Relaxed point defects in CuLi11Na4Si8Sr8O32 (I-4)

Each is one defect in a periodic cell, named by the atoms that it adds and removes. Nearby atoms may have rearranged, and its site needn't be the most stable one. Unless it was free, the lattice is the bulk crystal's, which may come from another functional.

Na in place of one O atom (CuLi11Na5O31Si8Sr8, charge -1), loosely relaxed in r2SCAN:
64
Lattice="5.2631 5.2631 -6.7147 5.2631 5.2631 6.7147 5.2631 -5.2631 -6.7147" pbc="T T T"
O 8.698 1.261 -11.092
Na 10.531 0.019 -10.871
Li 7.934 -2.582 -10.104
O 11.52 1.569 -9.352
Si 10.526 2.562 -8.472
Sr 7.655 -0.056 -8.395
O 9.649 1.445 -7.604
O 6.33 3.437 -7.556
O 11.385 3.589 -7.55
O 5.98 -1.628 -7.421
Cu 5.676 -4.765 -6.851
Na 8.03 2.553 -6.49
Li 10.46 0.034 -6.331
O 9.023 4.467 -6.076
O 8.833 -1.007 -5.942
O 6.828 0.754 -5.918
O 14.142 4.311 -5.91
Sr 5.256 -2.44 -5.052
Sr 5.31 2.58 -5.126
Si 7.92 5.265 -5.115
Si 13.13 5.3 -5.086
Si 7.895 -0.068 -4.98
Sr 10.651 2.796 -5
O 8.909 0.974 -4.216
O 7.188 4.065 -4.186
O 8.842 6.236 -4.084
O 3.559 1.019 -4.017
O 12.363 4.372 -3.998
O 7.013 -0.981 -3.936
Li 10.639 5.362 -3.582
Li 5.333 0.049 -3.271
Li 10.566 0.063 -3.3
Li 8.01 2.494 -3.266
Li 7.902 7.817 -3.314
O 9.971 3.803 -2.937
O 11.535 1.779 -2.775
O 11.51 6.943 -2.826
O 4.288 -1.769 -2.697
O 6.191 1.735 -2.73
O 4.307 3.703 -2.665
Sr 2.624 -0.054 -1.764
Si 10.434 2.615 -1.783
Si 5.252 2.67 -1.768
Sr 8.201 4.947 -1.826
Li 5.32 5.252 -1.796
Si 10.594 7.833 -1.786
Sr 8.065 0.052 -1.606
O 8.806 2.335 -1.484
O 4.354 1.646 -0.869
O 9.742 6.784 -0.853
O 6.064 3.753 -0.802
Li 5.249 -0.01 -0.184
Na 7.931 7.806 -0.204
Na 2.477 2.463 -0.055
Li 10.49 5.265 0.01
Na 7.768 2.681 0.33
O 6.746 0.748 0.666
O 8.92 4.503 0.791
O 6.834 6.204 0.84
Sr 5.176 2.578 1.668
Si 7.879 5.333 1.736
O 6.961 4.272 2.611
Li 7.869 2.647 3.34
O 4.302 3.512 4.056

Na in place of one O atom (CuLi11Na5O31Si8Sr8, charge -3), loosely relaxed in r2SCAN:
64
Lattice="5.2631 5.2631 -6.7147 5.2631 5.2631 6.7147 5.2631 -5.2631 -6.7147" pbc="T T T"
O 8.618 1.239 -10.964
Na 10.488 0.048 -10.884
Li 7.899 -2.551 -10.056
O 11.497 1.57 -9.337
Sr 7.557 0.216 -8.485
Si 10.555 2.592 -8.443
O 6.982 2.848 -8.27
O 5.955 -1.422 -7.538
O 9.699 1.492 -7.536
O 11.452 3.594 -7.527
Na 7.744 -2.584 -6.954
Li 5.263 0.092 -6.68
Na 8.023 2.601 -6.421
Li 10.497 0.016 -6.344
O 9.09 4.474 -5.976
O 8.851 -0.916 -5.935
O 6.83 0.816 -5.813
O 14.04 4.299 -5.802
Si 7.768 5.188 -5.173
Sr 5.21 -2.355 -5.056
Sr 5.317 2.668 -5.091
Sr 10.641 2.706 -4.98
Si 13.036 5.302 -5.008
Si 7.906 -0.045 -4.925
O 8.919 0.956 -4.113
O 7.148 4.048 -4.059
O 8.631 6.198 -4.103
O 3.547 1.031 -4.001
O 12.26 4.34 -3.962
O 7.023 -0.997 -3.923
Li 10.389 5.169 -3.769
Li 7.825 7.787 -3.359
Li 5.387 0.056 -3.206
Li 8.048 2.475 -3.166
O 11.156 6.7 -3.159
O 9.845 3.615 -2.965
O 11.553 1.758 -2.769
O 4.368 -1.71 -2.681
O 6.194 1.755 -2.71
O 4.278 3.72 -2.647
Si 10.7 7.76 -1.978
Si 5.254 2.696 -1.769
Sr 8.247 4.934 -1.844
Li 5.293 5.28 -1.799
Sr 2.599 -0.095 -1.706
Si 10.464 2.56 -1.682
Sr 8.294 0.021 -1.45
O 8.81 2.324 -1.301
O 4.373 1.672 -0.853
O 6.056 3.796 -0.815
O 9.897 6.914 -0.816
Li 5.284 -0.037 -0.191
Na 8.001 7.798 -0.209
Cu 0.729 0.556 0.034
Na 7.665 2.763 0.43
O 6.731 0.771 0.683
O 8.934 4.586 0.744
O 6.859 6.231 0.819
Sr 4.99 2.472 1.587
Si 7.89 5.361 1.726
O 6.965 4.248 2.514
Li 7.775 2.706 3.415
Li 5.351 5.277 3.433
O 4.371 3.513 3.987

Na in place of one O atom (CuLi11Na5O31Si8Sr8, charge +2, atomic moments summing to 0.4 μB), loosely relaxed in r2SCAN:
64
Lattice="5.2631 5.2631 -6.7147 5.2631 5.2631 6.7147 5.2631 -5.2631 -6.7147" pbc="T T T"
O 8.677 1.212 -10.898
Li 7.944 -2.527 -10.132
O 11.508 1.617 -9.423
Si 10.538 2.573 -8.474
Sr 7.836 0.039 -8.432
O 9.729 1.444 -7.573
O 6.159 3.773 -7.561
O 11.41 3.578 -7.537
Na 7.673 -2.687 -6.796
Li 5.301 0.074 -6.753
Na 7.948 2.672 -6.747
Na 13.24 2.729 -6.7
O 8.856 -0.987 -5.956
O 6.89 0.836 -5.985
O 14.248 4.497 -5.909
O 9.149 4.311 -5.841
Sr 10.698 2.542 -5.171
Sr 5.31 2.579 -5.073
Si 13.123 5.351 -5.053
Sr 5.13 -2.419 -4.967
Si 7.89 -0.045 -5.026
Si 8.58 4.644 -4.389
Na 5.402 5.343 -4.304
O 8.853 0.942 -4.131
O 3.55 1.009 -4.072
O 12.278 4.341 -4.07
O 6.938 -0.986 -4.05
O 7.139 4.036 -4.049
O 8.922 6.133 -3.871
Li 10.453 -0.013 -3.359
Li 7.868 7.834 -3.373
Li 5.269 0.048 -3.303
Li 7.852 2.38 -3.293
Li 10.789 5.376 -3.297
O 9.525 3.706 -3.158
O 11.501 1.818 -2.849
O 4.297 3.635 -2.707
O 4.254 -1.733 -2.631
O 6.193 1.666 -2.647
O 11.545 7.036 -2.646
Si 10.453 2.757 -2.03
Li 5.304 5.212 -1.978
Sr 2.617 0.045 -1.832
Sr 7.846 -0.052 -1.734
Si 5.218 2.642 -1.749
Si 10.538 7.958 -1.734
Sr 8.026 5.328 -1.5
O 9.396 1.827 -1.218
O 11.197 3.844 -1.082
O 6.075 3.753 -0.86
O 4.309 1.651 -0.811
O 9.736 6.949 -0.721
Cu 10.572 0.31 -0.281
Li 5.26 -0.024 -0.088
Na 7.807 2.645 0.056
Li 5.24 5.172 0.255
O 6.791 0.822 0.665
O 8.941 4.451 0.734
O 6.934 6.132 0.67
Sr 5.187 2.549 1.684
Si 7.901 5.292 1.685
O 6.94 4.302 2.58
Li 7.822 2.69 3.357
O 4.235 3.53 4.023

Na in place of one O atom (CuLi11Na5O31Si8Sr8, charge -2, atomic moments summing to 0.3 μB), loosely relaxed in r2SCAN:
64
Lattice="5.2631 5.2631 -6.7147 5.2631 5.2631 6.7147 5.2631 -5.2631 -6.7147" pbc="T T T"
Na 10.501 0.041 -10.869
O 8.62 1.236 -10.936
Li 7.893 -2.566 -10.06
O 11.501 1.572 -9.34
Sr 7.578 0.144 -8.5
Si 10.548 2.583 -8.443
O 6.847 2.982 -8.175
O 9.684 1.477 -7.552
O 5.973 -1.468 -7.525
O 11.441 3.596 -7.535
Na 7.742 -2.625 -6.88
Li 5.267 0.064 -6.692
Li 10.491 0.012 -6.352
Na 8.033 2.575 -6.44
O 9.089 4.455 -5.984
O 8.848 -0.939 -5.923
O 6.827 0.802 -5.828
O 14.152 4.356 -5.842
Si 7.804 5.187 -5.176
Sr 5.307 2.606 -5.05
Sr 5.19 -2.353 -5.014
Sr 10.641 2.695 -4.992
Si 13.09 5.304 -5.037
Si 7.902 -0.049 -4.93
O 8.634 6.252 -4.162
O 8.912 0.955 -4.117
O 7.154 4.04 -4.109
O 3.538 1.027 -4.003
O 12.301 4.308 -4.028
O 7.018 -0.992 -3.916
Li 10.435 5.181 -3.8
Li 7.825 7.809 -3.341
Li 5.394 0.025 -3.193
Li 8.067 2.508 -3.197
Li 13.026 7.977 -3.245
O 11.191 6.697 -3.124
O 9.867 3.661 -2.977
O 11.539 1.755 -2.759
O 4.342 -1.718 -2.669
O 6.182 1.739 -2.698
O 4.272 3.7 -2.64
Si 10.657 7.727 -1.968
Si 5.245 2.683 -1.751
Sr 8.238 4.955 -1.833
Li 5.291 5.273 -1.798
Sr 2.611 -0.062 -1.744
Si 10.446 2.581 -1.711
Sr 8.208 0.062 -1.507
O 8.802 2.351 -1.345
O 4.363 1.664 -0.827
O 6.055 3.787 -0.81
O 9.852 6.885 -0.814
Li 5.286 -0.038 -0.175
Na 7.994 7.839 -0.18
Cu 0.715 0.621 0.053
Na 7.697 2.755 0.417
O 6.768 0.766 0.662
O 8.94 4.574 0.75
O 6.862 6.224 0.801
Sr 5.057 2.505 1.591
Si 7.885 5.355 1.716
O 6.961 4.249 2.519
Li 5.323 5.268 3.421
O 4.36 3.526 4.041

Li in place of one O atom (CuLi12Na4O31Si8Sr8, charge +1), loosely relaxed in r2SCAN:
64
Lattice="5.2631 5.2631 -6.7147 5.2631 5.2631 6.7147 5.2631 -5.2631 -6.7147" pbc="T T T"
Li 10.23 -0.29 -10.968
O 8.764 1.021 -10.748
O 11.572 1.72 -9.373
Li 10.557 0.077 -8.835
Si 10.557 2.629 -8.45
Sr 7.77 -0.04 -8.43
O 9.716 1.471 -7.615
O 6.209 3.667 -7.648
O 6.15 -1.647 -7.474
O 11.371 3.663 -7.485
Na 7.958 2.61 -6.839
O 6.924 0.824 -6.015
O 8.909 4.395 -5.985
O 8.96 -0.904 -5.893
O 14.247 4.362 -5.77
Sr 5.333 2.5 -5.144
Si 7.748 5.223 -5.137
Sr 5.153 -2.533 -4.965
Si 7.916 -0.011 -5.004
Sr 10.51 2.65 -5.012
Si 13.125 5.287 -4.995
O 8.651 6.337 -4.274
O 6.947 -0.963 -4.066
O 3.604 0.973 -4.1
O 8.819 1 -4.065
O 6.942 4.228 -4.077
O 12.157 4.32 -4.073
Li 13.187 2.667 -3.467
Li 10.508 5.254 -3.495
Li 7.865 -2.603 -3.428
Li 7.897 2.635 -3.382
Li 13.108 7.881 -3.352
Li 5.348 0.032 -3.315
O 4.298 3.636 -2.778
O 11.451 6.936 -2.763
O 4.282 -1.73 -2.668
O 6.287 1.733 -2.664
O 11.558 1.737 -2.729
O 9.533 3.528 -2.63
Sr 2.711 0.018 -1.848
Si 5.265 2.698 -1.806
Sr 8.024 5.322 -1.79
Si 10.531 7.904 -1.793
Sr 7.971 -0.019 -1.69
Si 10.575 2.604 -1.736
O 6.096 3.844 -0.944
O 9.754 1.531 -0.785
O 4.402 1.696 -0.841
O 9.717 6.891 -0.786
Na 7.884 2.663 -0.2
Li 5.25 0.02 -0.042
Li 10.535 5.223 -0.034
Na 7.918 7.919 -0.004
Cu 0.64 0.329 0.162
Na 2.612 2.541 0.157
Li 5.278 5.268 0.177
O 6.904 0.87 0.699
O 8.901 4.422 0.687
O 6.857 6.177 0.8
Sr 5.272 2.608 1.665
Si 7.902 5.273 1.673
O 6.999 4.261 2.613
Li 5.285 5.255 3.348
O 4.239 3.534 4.004

Li in place of one O atom (CuLi12Na4O31Si8Sr8, charge +3), loosely relaxed in r2SCAN:
64
Lattice="5.2631 5.2631 -6.7147 5.2631 5.2631 6.7147 5.2631 -5.2631 -6.7147" pbc="T T T"
O 8.765 1.082 -10.794
O 11.558 1.673 -9.42
Si 10.566 2.597 -8.473
Sr 7.869 0.07 -8.442
O 9.764 1.461 -7.58
O 11.396 3.624 -7.516
O 6.176 3.78 -7.507
Na 7.742 -2.564 -6.863
Na 7.981 2.671 -6.786
Li 5.331 0.021 -6.738
Na 13.234 2.747 -6.681
O 6.936 0.831 -6.018
O 8.927 -0.958 -5.926
O 9.1 4.317 -5.793
O 14.303 4.457 -5.807
Sr 10.661 2.521 -5.168
Sr 5.327 2.498 -5.1
Si 7.908 -0.043 -5.028
Si 13.131 5.324 -5.015
Sr 5.161 -2.559 -4.937
Si 8.492 4.692 -4.367
Li 5.004 4.995 -4.229
O 6.939 -1.016 -4.1
O 3.561 0.998 -4.058
O 8.805 0.958 -4.078
O 6.978 4.223 -4.09
O 12.217 4.329 -4.087
O 8.942 6.149 -3.847
Li 5.251 0.018 -3.371
Li 10.457 -0.005 -3.391
Li 7.771 2.44 -3.37
Li 13.19 2.73 -3.444
Li 7.904 7.858 -3.356
Li 10.772 5.388 -3.277
O 9.388 3.647 -3.067
O 11.47 1.802 -2.86
O 4.299 3.656 -2.757
O 4.277 -1.738 -2.663
O 6.181 1.681 -2.687
O 11.573 7.062 -2.629
Li 5.377 5.264 -2.081
Si 10.452 2.742 -2.009
Sr 2.659 0.031 -1.879
Sr 7.78 -0.024 -1.788
Si 5.214 2.663 -1.785
Si 10.553 7.96 -1.715
Sr 8.027 5.383 -1.477
O 11.236 3.833 -1.103
O 9.568 1.749 -1.023
O 6.088 3.768 -0.913
O 4.309 1.673 -0.831
O 9.758 6.951 -0.702
Cu 10.433 0.117 -0.488
Li 5.267 -0.011 -0.03
Na 7.825 2.678 -0.027
Li 5.277 5.179 0.193
O 6.869 0.857 0.686
O 6.958 6.12 0.688
O 8.983 4.411 0.773
Sr 5.228 2.575 1.697
Si 7.927 5.27 1.695
O 6.964 4.284 2.596
Li 7.857 2.666 3.341
O 4.25 3.563 4.071

Li in place of one O atom (CuLi12Na4O31Si8Sr8, charge -1), loosely relaxed in r2SCAN:
64
Lattice="5.2631 5.2631 -6.7147 5.2631 5.2631 6.7147 5.2631 -5.2631 -6.7147" pbc="T T T"
Li 10.736 0.215 -10.916
O 8.886 1.047 -10.939
O 11.52 1.58 -9.4
Si 10.519 2.555 -8.502
Sr 7.677 -0.051 -8.398
O 9.658 1.426 -7.642
O 11.356 3.581 -7.552
O 5.958 -1.626 -7.456
O 6.346 3.415 -7.542
Cu 5.688 -4.801 -6.746
Na 8.04 2.526 -6.496
Li 10.47 0.017 -6.443
O 8.831 -0.986 -5.952
O 8.986 4.454 -6.012
O 6.809 0.76 -5.91
O 14.048 4.188 -5.919
Sr 5.256 -2.434 -5.066
Sr 5.293 2.65 -5.108
Si 7.915 5.347 -5.086
Si 7.889 -0.055 -4.981
Sr 10.65 2.78 -5.018
Si 13.186 5.229 -5.014
O 8.891 1.002 -4.223
O 7.045 4.239 -4.132
O 3.553 0.992 -4.003
O 12.335 4.335 -3.953
O 8.885 6.244 -4.032
O 7.02 -0.981 -3.937
Li 10.655 5.365 -3.586
Li 2.667 2.653 -3.383
Li 13.176 7.836 -3.396
Li 5.355 0.059 -3.29
Li 10.556 0.055 -3.336
Li 7.904 7.838 -3.339
Li 7.979 2.486 -3.249
O 9.909 3.812 -2.985
O 11.54 6.943 -2.826
O 4.279 -1.78 -2.721
O 6.203 1.735 -2.731
O 11.488 1.752 -2.731
O 4.249 3.63 -2.66
Li 5.263 5.218 -1.976
Si 5.245 2.651 -1.772
Si 10.409 2.68 -1.841
Sr 8.168 4.999 -1.847
Si 10.612 7.831 -1.791
Sr 2.626 -0.083 -1.745
Sr 8.099 0.01 -1.55
O 8.839 2.29 -1.491
O 6.056 3.775 -0.854
O 9.731 6.784 -0.885
O 4.402 1.622 -0.824
Na 7.886 7.735 -0.227
Li 5.271 -0.004 -0.108
Na 2.487 2.484 -0.097
Li 10.48 5.283 0.002
Na 7.734 2.71 0.251
O 6.824 0.782 0.776
O 8.909 4.496 0.77
O 6.81 6.171 0.873
Sr 5.176 2.596 1.683
Si 7.88 5.306 1.746
O 6.989 4.225 2.62
O 4.34 3.53 4.043

Li in place of one O atom (CuLi12Na4O31Si8Sr8, charge -3), loosely relaxed in r2SCAN:
64
Lattice="5.2631 5.2631 -6.7147 5.2631 5.2631 6.7147 5.2631 -5.2631 -6.7147" pbc="T T T"
Li 10.884 0.511 -10.962
O 8.865 0.844 -10.544
Li 7.855 2.562 -9.96
O 11.531 1.628 -9.402
Li 10.124 0.075 -9
Si 10.579 2.595 -8.46
Sr 7.484 0.166 -8.364
O 7.016 2.823 -8.226
O 9.682 1.482 -7.629
O 11.485 3.543 -7.495
Na 7.76 -2.688 -6.993
Li 10.694 5.209 -6.778
Li 10.431 -0.005 -6.602
Na 8.071 2.579 -6.375
O 8.799 -0.935 -5.984
O 6.749 0.771 -5.861
O 9.234 4.416 -5.823
O 13.9 3.997 -5.619
Si 7.872 5.277 -5.256
Sr 5.332 2.763 -5.055
Sr 5.217 -2.158 -5.046
Si 7.891 -0.017 -4.975
Sr 10.685 2.714 -4.992
Si 13.145 5.16 -4.776
O 8.899 1.077 -4.298
O 8.691 6.32 -4.174
O 3.457 1.013 -4.054
O 6.988 4.327 -4.09
O 7.086 -0.932 -3.888
O 12.172 4.292 -3.805
Li 10.375 5.243 -3.831
Li 7.875 -2.639 -3.425
Li 10.555 0.051 -3.428
Li 13.128 2.662 -3.325
Li 8.002 2.408 -3.16
O 11.22 6.727 -3.173
Li 5.533 0.059 -3.098
O 9.701 3.749 -3.006
O 6.137 1.849 -2.795
O 4.407 -1.675 -2.676
O 11.423 1.743 -2.622
O 4.035 3.562 -2.443
Sr 8.021 5.115 -1.968
Si 10.746 7.79 -2.01
Si 10.336 2.744 -1.849
Sr 2.609 -0.152 -1.728
Si 5.208 2.66 -1.734
O 8.877 2.131 -1.443
Sr 8.573 -0.159 -1.137
O 6.055 3.775 -0.861
O 9.834 6.963 -0.916
O 4.512 1.543 -0.762
O 11.118 3.744 -0.791
Na 7.932 7.61 -0.104
Li 10.407 5.41 -0.044
Cu 0.731 0.468 0.22
Na 7.732 2.721 0.227
O 8.835 4.621 0.592
O 6.973 0.778 0.886
O 6.692 6.107 0.882
Sr 5.123 2.556 1.57
Si 7.839 5.293 1.696
O 7.066 4.116 2.528
O 4.506 3.614 3.926

Li in place of one O atom (CuLi12Na4O31Si8Sr8, charge +2, atomic moments summing to 0.4 μB), loosely relaxed in r2SCAN:
64
Lattice="5.2631 5.2631 -6.7147 5.2631 5.2631 6.7147 5.2631 -5.2631 -6.7147" pbc="T T T"
O 8.77 1.084 -10.777
O 11.556 1.67 -9.398
Sr 7.873 0.018 -8.434
Si 10.563 2.591 -8.45
O 9.755 1.451 -7.566
O 6.167 3.767 -7.561
O 11.406 3.612 -7.497
Na 7.665 -2.674 -6.783
Li 5.312 0.038 -6.753
Na 7.955 2.659 -6.807
Na 13.241 2.739 -6.658
O 8.879 -0.981 -5.96
O 6.912 0.824 -6.013
O 9.077 4.319 -5.839
O 14.304 4.481 -5.838
Sr 10.656 2.529 -5.179
Sr 5.337 2.534 -5.089
Si 7.898 -0.05 -5.034
Si 13.147 5.324 -5.004
Sr 5.154 -2.511 -4.909
Si 8.49 4.693 -4.4
Li 5.128 5.125 -4.357
O 6.942 -0.997 -4.07
O 8.834 0.946 -4.123
O 3.561 1 -4.059
O 12.252 4.307 -4.083
O 7.008 4.18 -4.04
O 8.93 6.154 -3.88
Li 10.469 -0.001 -3.365
Li 13.195 2.709 -3.438
Li 7.891 7.837 -3.375
Li 5.267 0.03 -3.314
Li 7.831 2.417 -3.306
Li 10.77 5.341 -3.267
O 9.439 3.689 -3.17
O 11.468 1.806 -2.874
O 4.321 3.636 -2.777
O 6.203 1.664 -2.662
O 4.264 -1.735 -2.613
O 11.56 7.021 -2.64
Si 10.423 2.75 -2.051
Li 5.375 5.243 -2.136
Sr 7.865 -0.051 -1.754
Sr 2.617 0.047 -1.826
Si 5.224 2.657 -1.783
Si 10.55 7.952 -1.733
Sr 8.033 5.354 -1.496
O 9.404 1.81 -1.206
O 11.185 3.86 -1.148
O 6.085 3.774 -0.911
O 4.315 1.68 -0.828
O 9.738 6.953 -0.715
Cu 10.6 0.301 -0.186
Li 5.272 -0.005 -0.045
Na 7.812 2.674 0.007
Li 5.256 5.176 0.183
O 6.858 0.853 0.718
O 6.949 6.118 0.69
O 8.968 4.427 0.763
Sr 5.204 2.568 1.698
Si 7.92 5.274 1.701
O 6.965 4.276 2.596
Li 7.848 2.656 3.372
O 4.251 3.529 4.02

Li in place of one O atom (CuLi12Na4O31Si8Sr8, charge -2, atomic moments summing to 0.4 μB), loosely relaxed in r2SCAN:
64
Lattice="5.2631 5.2631 -6.7147 5.2631 5.2631 6.7147 5.2631 -5.2631 -6.7147" pbc="T T T"
Li 10.864 0.416 -10.954
O 8.875 0.863 -10.573
Li 7.821 2.59 -9.901
O 11.508 1.614 -9.418
Li 10.129 0.085 -8.972
Si 10.563 2.591 -8.471
Sr 7.504 0.127 -8.351
O 6.885 2.952 -8.105
O 9.661 1.489 -7.63
O 5.884 -1.585 -7.481
O 11.477 3.547 -7.521
Na 7.788 -2.7 -6.971
Li 10.432 0.006 -6.595
Na 8.069 2.576 -6.358
O 8.801 -0.943 -5.994
O 6.754 0.772 -5.877
O 9.201 4.436 -5.869
O 13.915 4.006 -5.64
Si 7.921 5.341 -5.238
Sr 5.178 -2.255 -5.014
Si 7.885 -0.029 -4.989
Sr 5.307 2.709 -5.039
Sr 10.679 2.722 -5.011
Si 13.155 5.164 -4.788
O 8.896 1.052 -4.288
O 7.015 4.316 -4.187
O 3.461 1.026 -4.064
O 8.73 6.344 -4.138
O 7.06 -0.959 -3.926
O 12.181 4.297 -3.815
Li 10.427 5.269 -3.798
Li 7.881 -2.622 -3.392
Li 10.528 0.058 -3.402
Li 13.131 2.67 -3.35
Li 8.015 2.392 -3.163
Li 5.562 0.033 -3.099
O 11.294 6.758 -3.148
O 9.712 3.775 -3.006
O 6.158 1.842 -2.796
O 4.38 -1.683 -2.683
O 11.428 1.747 -2.64
O 4.063 3.566 -2.485
Sr 8.012 5.116 -1.961
Si 10.71 7.765 -2
Si 10.352 2.757 -1.878
Sr 2.639 -0.109 -1.772
Si 5.221 2.666 -1.747
O 8.919 2.129 -1.426
Sr 8.493 -0.146 -1.163
O 6.062 3.792 -0.884
O 9.806 6.904 -0.933
O 4.522 1.559 -0.77
Li 5.421 -0.039 -0.073
Na 7.929 7.621 -0.115
Li 10.413 5.363 -0.025
Cu 0.721 0.497 0.218
Na 7.722 2.73 0.204
O 8.851 4.583 0.633
O 6.972 0.779 0.875
O 6.708 6.107 0.861
Sr 5.155 2.582 1.58
Si 7.839 5.293 1.698
O 7.048 4.143 2.555
O 4.471 3.604 3.976

Li in place of one Si atom (CuLi12Na4O32Si7Sr8, charge -3), loosely relaxed in r2SCAN:
64
Lattice="5.2631 5.2631 -6.7147 5.2631 5.2631 6.7147 5.2631 -5.2631 -6.7147" pbc="T T T"
O 8.785 0.991 -10.761
O 11.477 1.704 -9.468
Si 10.543 2.629 -8.477
Sr 7.898 0.028 -8.442
O 6.094 -1.522 -7.585
O 11.523 3.619 -7.615
O 9.704 1.574 -7.535
O 6.191 3.485 -7.445
Na 7.888 -2.564 -6.769
Na 7.944 2.588 -6.562
Cu 5.263 5.227 -6.319
O 9.138 4.297 -6.159
O 8.949 -0.834 -5.937
O 6.839 0.803 -5.93
O 14.125 4.343 -5.936
Sr 10.497 2.718 -5.071
Sr 5.308 -2.659 -5.043
Si 7.901 -0.01 -4.988
Sr 5.312 2.613 -4.964
Li 7.934 5.257 -5.025
Si 13.136 5.262 -4.982
O 8.794 1.021 -4.072
O 7.018 -1.015 -4.037
O 3.536 1.004 -3.985
O 12.245 4.259 -4.049
O 6.796 4.087 -3.9
O 8.976 6.426 -3.877
Li 5.334 5.218 -3.461
Li 10.458 5.307 -3.455
Li 7.874 2.651 -3.359
Li 7.933 7.879 -3.358
Li 2.637 -2.58 -3.33
Li 5.187 -0.022 -3.298
O 9.611 3.609 -2.843
O 4.268 -1.703 -2.663
O 11.58 6.974 -2.695
O 6.195 1.617 -2.622
O 11.493 1.697 -2.636
O 4.17 3.498 -2.62
Sr 7.898 5.244 -2.039
Si 10.49 2.695 -1.797
Sr 7.956 0.024 -1.7
Si 5.252 2.634 -1.72
Si 10.551 7.846 -1.747
Sr 2.612 -0.027 -1.372
O 9.43 1.829 -0.92
O 9.658 6.802 -0.859
O 6.124 3.704 -0.843
O 4.431 1.646 -0.708
Li 5.293 -0.01 -0.052
Li 5.322 5.266 -0.011
Li 10.478 5.264 -0.032
Na 7.927 7.787 -0.027
Na 7.806 2.749 0.131
O 1.474 1.043 0.549
O 6.876 0.857 0.772
O 8.974 4.432 0.879
O 6.847 6.127 0.87
Sr 5.18 2.563 1.716
Si 7.898 5.268 1.788
O 6.972 4.231 2.665
Li 5.36 5.277 3.373
Li 7.853 7.829 3.395
O 4.355 3.639 4.104

Sr in place of one O atom (CuLi11Na4O31Si8Sr9, charge +4), loosely relaxed in r2SCAN:
64
Lattice="5.2631 5.2631 -6.7147 5.2631 5.2631 6.7147 5.2631 -5.2631 -6.7147" pbc="T T T"
Li 7.966 -2.481 -10.13
O 11.473 1.605 -9.458
Si 10.51 2.567 -8.491
Sr 7.823 0.056 -8.379
O 9.715 1.44 -7.579
O 11.386 3.572 -7.572
O 6.129 3.792 -7.389
Na 7.769 -2.659 -6.829
Na 13.233 2.711 -6.79
Na 7.98 2.666 -6.664
O 6.906 0.765 -6.008
O 8.889 -1.024 -5.897
O 14.131 4.463 -5.912
O 9.196 4.31 -5.79
Sr 10.764 2.569 -5.159
Sr 5.306 2.341 -5.079
Si 13.009 5.384 -5.112
Sr 5.144 -2.223 -5.019
Si 7.917 -0.058 -5.006
Sr 5.378 5.311 -4.443
O 13.877 6.611 -4.422
Si 8.678 4.611 -4.319
O 8.872 0.971 -4.151
O 3.536 0.982 -4.069
O 6.962 -0.968 -4.003
O 7.239 3.96 -4.038
O 12.25 4.451 -4.001
O 8.917 6.133 -3.836
Li 10.43 -0.013 -3.427
Li 7.868 2.342 -3.305
Li 7.909 7.875 -3.324
Li 5.232 0.046 -3.184
Li 10.795 5.478 -3.228
O 9.576 3.714 -3.048
O 11.551 1.829 -2.829
O 4.245 -1.74 -2.673
O 6.197 1.679 -2.683
O 4.372 3.708 -2.743
O 11.612 7.117 -2.573
Si 10.517 2.743 -1.981
Sr 2.606 0.003 -1.911
Si 5.23 2.643 -1.769
Li 5.291 5.202 -1.772
Sr 7.739 -0.04 -1.738
Si 10.556 7.977 -1.672
Sr 7.995 5.318 -1.487
O 9.526 1.749 -1.107
O 11.262 3.751 -0.953
O 4.256 1.623 -0.937
O 6.065 3.706 -0.812
O 9.757 6.915 -0.724
Cu 10.399 0.136 -0.642
Li 5.184 -0.042 -0.128
Li 10.571 5.313 -0.107
Na 7.834 2.608 0.096
Li 5.24 5.173 0.363
O 6.684 0.799 0.583
O 6.92 6.151 0.648
O 8.914 4.489 0.687
Sr 5.221 2.545 1.693
Si 7.873 5.305 1.661
O 6.911 4.314 2.549
Li 7.838 2.712 3.315
O 4.267 3.594 4.119

Sr in place of one O atom (CuLi11Na4O31Si8Sr9, charge -2), loosely relaxed in r2SCAN:
64
Lattice="5.2631 5.2631 -6.7147 5.2631 5.2631 6.7147 5.2631 -5.2631 -6.7147" pbc="T T T"
Cu 10.477 -0.027 -13.097
O 8.738 1.004 -10.814
Li 10.494 0.012 -10.395
O 11.361 1.666 -9.565
Si 10.503 2.609 -8.509
Sr 7.958 0 -8.369
O 6.153 -1.6 -7.553
O 11.398 3.631 -7.596
O 9.717 1.566 -7.522
O 6.423 3.828 -7.37
Na 7.949 2.553 -6.67
Li 10.473 5.267 -6.685
Li 10.475 0.026 -6.582
O 8.891 4.362 -6.144
O 6.853 0.85 -5.951
O 8.895 -0.784 -5.948
O 14.13 4.31 -5.95
Sr 5.272 -2.602 -5.12
Sr 10.497 2.708 -5.104
Si 7.876 0.043 -4.979
Sr 5.275 2.57 -4.978
Si 13.132 5.229 -5.026
Si 7.99 5.282 -5.033
O 6.946 4.122 -4.258
O 8.835 1.043 -4.088
O 12.35 4.155 -4.062
O 6.883 -0.791 -3.961
O 3.554 0.987 -4.018
Li 2.661 -2.602 -3.356
Li 7.493 -2.382 -3.414
Li 7.916 2.617 -3.437
Li 10.847 4.843 -3.372
Li 5.236 0.003 -3.269
Li 2.642 2.584 -3.345
Sr 9.216 6.535 -2.854
O 9.55 3.566 -2.751
O 4.25 -1.711 -2.705
O 11.487 1.718 -2.692
O 4.313 3.565 -2.664
O 6.324 1.769 -2.586
O 11.711 7.108 -2.453
Si 10.508 2.655 -1.762
Sr 7.439 4.928 -1.782
Sr 2.642 0.042 -1.676
Sr 7.957 -0.002 -1.651
Si 5.237 2.61 -1.695
Si 10.789 8.123 -1.522
O 4.352 1.549 -0.855
O 9.546 1.738 -0.827
O 5.969 3.578 -0.591
O 9.951 7.161 -0.519
Li 10.469 5.347 -0.101
Na 7.906 7.763 -0.115
Na 2.669 2.618 0.147
Na 7.845 2.636 0.153
O 6.886 0.762 0.67
O 1.571 0.852 0.686
O 8.905 4.461 0.752
O 6.79 6.132 0.88
Sr 5.285 2.637 1.646
Si 7.888 5.275 1.744
O 7.011 4.258 2.683
Li 5.328 5.321 3.322
O 4.527 3.74 4.207
